Relaxed crystal structures

CuP15 (P21/m), relaxed in r2SCAN:
{"group": "P2_1/m", "cell": {"a": 9.677, "b": 7.212, "c": 10.581, "beta": 88.18}, "sites": [["Cu", "2e", 0.924, 0.25, 0.583], ["P", "2e", 0.7314, 0.25, 0.4575], ["P", "2e", 0.1133, 0.25, 0.4391], ["P", "2e", 0.3591, 0.25, 0.4389], ["P", "4f", 0.7413, 0.4762, 0.3223], ["P", "4f", 0.0824, 0.4782, 0.3012], ["P", "4f", 0.3969, 0.4814, 0.3007], ["P", "4f", 0.9076, 0.4068, 0.1831], ["P", "4f", 0.5808, 0.4074, 0.1869], ["P", "4f", 0.2459, 0.4127, 0.1584]]}

CuP15 (P-1), relaxed in r2SCAN:
{"group": "P-1", "cell": {"a": 9.695, "b": 7.21, "c": 9.926, "alpha": 81.84, "beta": 88.16, "gamma": 90.08}, "sites": [["Cu", "2i", 0.9237, 0.2217, 0.5883], ["P", "2i", 0.7318, 0.238, 0.4525], ["P", "2i", 0.1138, 0.2568, 0.4345], ["P", "2i", 0.3596, 0.2476, 0.4338], ["P", "2i", 0.7414, 0.5057, 0.3227], ["P", "2i", 0.7424, 0.0602, 0.2925], ["P", "2i", 0.0835, 0.5241, 0.2953], ["P", "2i", 0.0826, 0.0707, 0.2777], ["P", "2i", 0.3969, 0.52, 0.2995], ["P", "2i", 0.3983, 0.0629, 0.2721], ["P", "2i", 0.9078, 0.4842, 0.1686], ["P", "2i", 0.9102, 0.176, 0.1499], ["P", "2i", 0.5807, 0.4837, 0.1735], ["P", "2i", 0.5812, 0.1749, 0.1529], ["P", "2i", 0.2479, 0.496, 0.1411], ["P", "2i", 0.2457, 0.1763, 0.1249]]}

CuP15 (P-1), no spin, relaxed in r2SCAN:
{"group": "P-1", "cell": {"a": 9.712, "b": 7.199, "c": 10.163, "alpha": 81.92, "beta": 91.74, "gamma": 90.32}, "sites": [["Cu", "2i", 0.9001, 0.2292, 0.5743], ["P", "2i", 0.1045, 0.2509, 0.4612], ["P", "2i", 0.7223, 0.251, 0.4162], ["P", "2i", 0.4834, 0.244, 0.4224], ["P", "2i", 0.0979, 0.5086, 0.3233], ["P", "2i", 0.0958, 0.068, 0.3098], ["P", "2i", 0.7519, 0.525, 0.2891], ["P", "2i", 0.7493, 0.0623, 0.263], ["P", "2i", 0.4455, 0.5184, 0.2938], ["P", "2i", 0.4442, 0.0621, 0.2639], ["P", "2i", 0.9304, 0.4822, 0.1713], ["P", "2i", 0.9315, 0.1716, 0.1578], ["P", "2i", 0.2581, 0.4801, 0.1765], ["P", "2i", 0.2539, 0.1697, 0.162], ["P", "2i", 0.5928, 0.4971, 0.1361], ["P", "2i", 0.5922, 0.1816, 0.1152]]}

CuP15 (P-1), relaxed in r2SCAN:
{"group": "P-1", "cell": {"a": 9.712, "b": 7.199, "c": 10.164, "alpha": 81.92, "beta": 91.74, "gamma": 90.32}, "sites": [["Cu", "2i", 0.9, 0.2293, 0.5743], ["P", "2i", 0.1045, 0.2509, 0.4612], ["P", "2i", 0.7222, 0.2511, 0.4162], ["P", "2i", 0.4834, 0.2441, 0.4224], ["P", "2i", 0.0979, 0.5087, 0.3233], ["P", "2i", 0.0958, 0.068, 0.3098], ["P", "2i", 0.7519, 0.5251, 0.2891], ["P", "2i", 0.7492, 0.0623, 0.2631], ["P", "2i", 0.4455, 0.5185, 0.2938], ["P", "2i", 0.4441, 0.0621, 0.264], ["P", "2i", 0.9304, 0.4822, 0.1713], ["P", "2i", 0.9315, 0.1716, 0.1579], ["P", "2i", 0.2581, 0.4802, 0.1765], ["P", "2i", 0.2539, 0.1697, 0.1621], ["P", "2i", 0.5928, 0.4971, 0.1361], ["P", "2i", 0.5922, 0.1816, 0.1152]]}

CuP15 (P21/c), relaxed in r2SCAN:
{"group": "P2_1/c", "cell": {"a": 9.693, "b": 10.734, "c": 13.805, "beta": 102.69}, "sites": [["Cu", "4e", 0.1432, 0.0871, 0.1266], ["P", "4e", 0.9395, -0.0235, 0.1313], ["P", "4e", 0.3228, 0.9421, 0.1269], ["P", "4e", 0.5632, 0.9477, 0.1223], ["P", "4e", 0.9131, 0.8217, 0.0282], ["P", "4e", -0.0059, 0.8682, 0.2667], ["P", "4e", 0.2596, 0.7852, 0.0212], ["P", "4e", 0.334, 0.8399, 0.2687], ["P", "4e", 0.5679, 0.7813, 0.0242], ["P", "4e", 0.6409, 0.8493, 0.2667], ["P", "4e", 0.0923, 0.6893, 0.0749], ["P", "4e", 0.1449, 0.7235, 0.2399], ["P", "4e", 0.7693, 0.6881, 0.0808], ["P", "4e", 0.8177, 0.7324, 0.2468], ["P", "4e", 0.4301, 0.6524, 0.0822], ["P", "4e", 0.4863, 0.6964, 0.2498]]}

CuP15 (P21/c), no spin, relaxed in r2SCAN:
{"group": "P2_1/c", "cell": {"a": 9.698, "b": 13.449, "c": 10.872, "beta": 86.34}, "sites": [["Cu", "4e", 0.092, 0.1255, 0.0884], ["P", "4e", 0.8977, 0.1327, 0.9775], ["P", "4e", 0.2782, 0.128, 0.943], ["P", "4e", 0.519, 0.1231, 0.9472], ["P", "4e", 0.9136, 0.0305, 0.8235], ["P", "4e", 0.9052, 0.2691, 0.8721], ["P", "4e", 0.257, 0.0262, 0.7824], ["P", "4e", 0.2562, 0.2723, 0.8471], ["P", "4e", 0.5636, 0.0243, 0.7846], ["P", "4e", 0.5628, 0.2675, 0.8497], ["P", "4e", 0.0815, 0.0832, 0.6879], ["P", "4e", 0.0813, 0.249, 0.7325], ["P", "4e", 0.7569, 0.0794, 0.6959], ["P", "4e", 0.7517, 0.2446, 0.7333], ["P", "4e", 0.421, 0.0863, 0.6549], ["P", "4e", 0.4204, 0.2536, 0.7012]]}

CuP15 (P21/c), no spin, relaxed in r2SCAN:
{"group": "P2_1/n", "cell": {"a": 9.708, "b": 11.408, "c": 13.54, "beta": 89.1}, "sites": [["Cu", "4e", 0.1014, 0.0895, 0.119], ["P", "4e", 0.8941, 0.9927, 0.1384], ["P", "4e", 0.2744, 0.9549, 0.1378], ["P", "4e", 0.514, 0.9631, 0.1368], ["P", "4e", 0.8994, 0.8442, 0.04], ["P", "4e", 0.8966, 0.8942, 0.2754], ["P", "4e", 0.2465, 0.8028, 0.0367], ["P", "4e", 0.2352, 0.8661, 0.2814], ["P", "4e", 0.5511, 0.8071, 0.0388], ["P", "4e", 0.5492, 0.8718, 0.2804], ["P", "4e", 0.0591, 0.7178, 0.0919], ["P", "4e", 0.0556, 0.7553, 0.2553], ["P", "4e", 0.7358, 0.7227, 0.0939], ["P", "4e", 0.732, 0.7626, 0.2575], ["P", "4e", 0.399, 0.6825, 0.0992], ["P", "4e", 0.395, 0.7317, 0.2656]]}

CuP15 (P21/c), relaxed in r2SCAN:
{"group": "P2_1/n", "cell": {"a": 9.707, "b": 11.41, "c": 13.537, "beta": 89.08}, "sites": [["Cu", "4e", 0.1013, 0.0886, 0.1193], ["P", "4e", 0.8939, 0.992, 0.1385], ["P", "4e", 0.2744, 0.954, 0.1375], ["P", "4e", 0.514, 0.9621, 0.1367], ["P", "4e", 0.8994, 0.844, 0.0395], ["P", "4e", 0.8964, 0.8928, 0.2751], ["P", "4e", 0.2465, 0.8022, 0.036], ["P", "4e", 0.2351, 0.8648, 0.2809], ["P", "4e", 0.551, 0.8067, 0.0381], ["P", "4e", 0.5491, 0.8704, 0.28], ["P", "4e", 0.059, 0.7172, 0.091], ["P", "4e", 0.0555, 0.7541, 0.2546], ["P", "4e", 0.7359, 0.7222, 0.093], ["P", "4e", 0.7319, 0.7613, 0.2567], ["P", "4e", 0.399, 0.6817, 0.0983], ["P", "4e", 0.3948, 0.7304, 0.2649]]}

CuP15 (P21/c), relaxed in HSEsol:
{"group": "P2_1/c", "cell": {"a": 9.601, "b": 11.335, "c": 12.458, "beta": 78.94}, "sites": [["Cu", "4e", 0.0695, 0.128, 0.1148], ["P", "4e", 0.8513, 1.0378, 0.1638], ["P", "4e", 0.2247, 1.0077, 0.1842], ["P", "4e", 0.4641, 1.0201, 0.1821], ["P", "4e", 0.8752, 0.8764, 0.0718], ["P", "4e", 0.8185, 0.9583, 0.3243], ["P", "4e", 0.2253, 0.855, 0.0751], ["P", "4e", 0.1537, 0.9184, 0.3444], ["P", "4e", 0.5293, 0.8617, 0.0778], ["P", "4e", 0.4601, 0.9334, 0.3415], ["P", "4e", 0.0264, 0.7635, 0.1355], ["P", "4e", 0.9756, 0.8137, 0.311], ["P", "4e", 0.691, 0.7697, 0.1461], ["P", "4e", 0.6519, 0.827, 0.3213], ["P", "4e", 0.3628, 0.7378, 0.1471], ["P", "4e", 0.319, 0.7842, 0.3293]]}

CuP15 (P21/c), relaxed in HSEsol:
{"group": "P2_1/n", "cell": {"a": 9.593, "b": 13.254, "c": 11.264, "beta": 105.14}, "sites": [["Cu", "4e", 0.1297, 0.1266, 0.0965], ["P", "4e", 0.8901, 0.1324, -0.0149], ["P", "4e", 0.2649, 0.1374, -0.0462], ["P", "4e", 0.508, 0.1378, -0.0396], ["P", "4e", 0.8495, 0.0344, 0.8285], ["P", "4e", 0.87, 0.2723, 0.8851], ["P", "4e", 0.1868, 0.0302, 0.8004], ["P", "4e", 0.2007, 0.2798, 0.8533], ["P", "4e", 0.494, 0.0341, 0.8021], ["P", "4e", 0.5069, 0.2806, 0.8566], ["P", "4e", 0.9749, 0.0859, 0.7022], ["P", "4e", 0.9836, 0.2516, 0.7404], ["P", "4e", 0.6466, 0.0886, 0.7044], ["P", "4e", 0.662, 0.2543, 0.7485], ["P", "4e", 0.3002, 0.0907, 0.6716], ["P", "4e", 0.3102, 0.2602, 0.7089]]}

CuGeP14 (P-1), relaxed in r2SCAN:
{"group": "P-1", "cell": {"a": 9.824, "b": 7.2, "c": 10.741, "alpha": 97.77, "beta": 106.03, "gamma": 90.01}, "sites": [["Cu", "2i", 0.9192, 0.2567, 0.5721], ["Ge", "2i", 0.4977, 0.0638, 0.1131], ["P", "2i", 0.0941, 0.2378, 0.4642], ["P", "2i", 0.7008, 0.2098, 0.4146], ["P", "2i", 0.4629, 0.1834, 0.4118], ["P", "2i", 0.0523, 0.4406, 0.3276], ["P", "2i", 0.0494, -0.0042, 0.3158], ["P", "2i", 0.7011, 0.4477, 0.3003], ["P", "2i", 0.6949, 0.9654, 0.265], ["P", "2i", 0.3933, 0.4332, 0.3109], ["P", "2i", 0.3727, 0.9507, 0.2471], ["P", "2i", 0.8437, 0.3562, 0.1792], ["P", "2i", 0.8472, 0.04, 0.1674], ["P", "2i", 0.1768, 0.3569, 0.186], ["P", "2i", 0.16, 0.041, 0.1674], ["P", "2i", 0.4961, 0.3987, 0.1509]]}

CuP15 (P21), relaxed in HSEsol:
{"group": "P2_1", "cell": {"a": 9.603, "b": 13.159, "c": 11.473, "beta": 89.83}, "sites": [["Cu", "2a", 0.9317, 0.113, 0.8602], ["Cu", "2a", 0.758, 0.8845, 0.6413], ["P", "2a", 0.7272, 0.1447, 0.7631], ["P", "2a", 0.1098, 0.1483, 0.7303], ["P", "2a", 0.3497, 0.1452, 0.7397], ["P", "2a", 0.7392, 0.054, 0.608], ["P", "2a", 0.7348, 0.2895, 0.6763], ["P", "2a", 0.0781, 0.0517, 0.5753], ["P", "2a", 0.077, 0.2986, 0.6502], ["P", "2a", 0.386, 0.0484, 0.5831], ["P", "2a", 0.389, 0.2944, 0.6546], ["P", "2a", 0.8977, 0.1167, 0.4894], ["P", "2a", 0.896, 0.2804, 0.5394], ["P", "2a", 0.5698, 0.1095, 0.4966], ["P", "2a", 0.5712, 0.2751, 0.5443], ["P", "2a", 0.2373, 0.1157, 0.4617], ["P", "2a", 0.2357, 0.2822, 0.5155], ["P", "2a", 0.5536, 0.8542, 0.7394], ["P", "2a", 0.9424, 0.847, 0.7638], ["P", "2a", 0.1841, 0.8481, 0.7581], ["P", "2a", 0.5606, 0.9512, 0.8908], ["P", "2a", 0.5646, 0.7093, 0.826], ["P", "2a", 0.9101, 0.9462, 0.9156], ["P", "2a", 0.9048, 0.7007, 0.8517], ["P", "2a", 0.2206, 0.9467, 0.9137], ["P", "2a", 0.2186, 0.7007, 0.8481], ["P", "2a", 0.7239, 0.8911, 0.0051], ["P", "2a", 0.724, 0.7252, 0.9623], ["P", "2a", 0.4005, 0.8858, 0.0041], ["P", "2a", 0.4005, 0.7197, 0.9583], ["P", "2a", 0.0664, 0.8863, 0.0349], ["P", "2a", 0.0633, 0.7188, -0.0145]]}
